Relaxed surfaces of Na2SrSnSe4 (I-42m)

Miller indices refer to the conventional cell with roughly a = 7.8 Å, c = 7.9 Å. A slab's termination, or an adsorbate's site, needn't be the most stable one. Unless it was free, the lattice is the bulk crystal's, which may come from another functional.

A (100) slab (6 Na, 12 Se, 3 Sn and 3 Sr atoms), relaxed in r2SCAN+rVV10 with the first 8 atoms held:
24
Lattice="7.6205 0 0 0 7.8109 0 0 0 25.9503" pbc="T T F"
Se 5.275 1.455 11.51
Se 2.345 6.356 11.51
Sn 3.81 0 12.975
Na 0 1.953 12.975
Sr 3.81 3.905 12.975
Na 0 5.858 12.975
Se 2.345 1.455 14.44
Se 5.275 6.356 14.44
Se 6.477 2.143 7.717
Se 1.143 5.668 7.717
Na 4.011 2.154 9.063
Sn 0 3.905 9.093
Na 3.61 5.656 9.063
Sr 0 0 9.619
Se 1.635 2.595 10.598
Se 5.986 5.216 10.598
Se 5.986 2.595 15.353
Se 1.635 5.216 15.353
Sr 0 0 16.331
Na 3.61 2.154 16.887
Sn 0 3.905 16.857
Na 4.011 5.656 16.887
Se 1.143 2.143 18.234
Se 6.477 5.668 18.234

A (110) slab (6 Na, 12 Se, 3 Sn and 3 Sr atoms), relaxed in r2SCAN+rVV10 with the first 12 atoms held:
24
Lattice="6.655 0 0 -2.0712 6.3245 0 0 0 31.5656" pbc="T T F"
Se 0.854 1.178 12.466
Na 3.327 0 13.089
Na -1.036 3.162 13.089
Se 3.146 4.34 13.711
Sr 0 0 15.783
Se 3.116 0.769 15.783
Se -0.239 3.2 15.783
Sn 2.292 3.162 15.783
Se 3.146 4.34 17.854
Na 3.327 0 18.477
Na -1.036 3.162 18.477
Se 0.854 1.178 19.1
Na 4.98 1.975 8.192
Se 1.099 1.364 8.402
Se 4.231 0.073 10.23
Sn 0.124 0.033 10.317
Se 5.342 3.909 10.328
Sr 2.15 3.291 10.618
Sr 2.15 3.291 20.948
Sn 0.124 0.033 21.248
Se 5.342 3.909 21.238
Se 4.231 0.073 21.335
Se 1.099 1.364 23.164
Na 4.98 1.975 23.374

A (310) slab (10 Na, 20 Se, 5 Sn and 5 Sr atoms), relaxed in r2SCAN+rVV10 with the first 18 atoms held:
40
Lattice="7.8109 0 0 -3.9055 12.0491 0 0 0 28.7452" pbc="T T F"
Sn 0 0 11.963
Sr 3.905 0 11.963
Se 1.455 6.303 12.52
Se 2.451 10.196 12.889
Na 1.953 3.615 13.168
Na 5.858 3.615 13.168
Se -1.455 9.082 13.446
Se 1.455 0.926 13.816
Sn 0 7.229 14.373
Sr 3.905 7.229 14.373
Se 5.36 1.483 14.929
Se -1.455 5.377 15.299
Na -1.953 10.844 15.577
Na 1.953 10.844 15.577
Se 2.451 4.263 15.856
Se 1.455 8.156 16.226
Sr 0 2.41 16.782
Sn 3.905 2.41 16.782
Se 5.746 4.342 7.759
Na 4.614 1.912 8.51
Se 2.164 6.655 8.495
Na 0.65 1.384 8.826
Sn 3.921 5.083 9.355
Sr 0.077 4.938 10.008
Se -2.34 11.105 10.069
Se 2.588 2.986 10.193
Se 6.373 1.774 10.779
Na 2.97 8.183 10.842
Na -1.233 8.491 10.793
Se 5.221 6.029 11.338
Se -2.587 8.475 17.147
Se 2.377 0.657 17.705
Na -0.428 6.561 17.935
Na 3.641 6.005 18.191
Se 2.623 11.648 18.159
Se 5.448 3.564 18.416
Sr -0.042 10.194 19.017
Sn 3.812 9.564 19.071
Se 1.944 7.916 19.686
Se -2.37 9.923 20.873
